Relaxed crystal structures

KNb3O8 (P21/c), relaxed in r2SCAN:
{"group": "P2_1/c", "cell": {"a": 7.842, "b": 5.265, "c": 16.17, "beta": 107.22}, "sites": [["K", "4e", 0.2031, 0.2327, 0.0684], ["Nb", "4e", 0.0105, 0.7171, 0.169], ["Nb", "4e", 0.2739, 0.7221, 0.4192], ["Nb", "4e", 0.4986, 0.2221, 0.3289], ["O", "4e", -0.0569, -0.0031, 0.0943], ["O", "4e", 0.066, 0.5965, 0.7746], ["O", "4e", 0.1339, 0.0012, 0.4315], ["O", "4e", 0.2324, 0.6536, 0.157], ["O", "4e", 0.3035, 0.087, 0.8404], ["O", "4e", 0.3776, 0.6527, 0.5323], ["O", "4e", 0.4289, 0.0632, 0.2237], ["O", "4e", 0.4535, 0.5817, 0.8879]]}
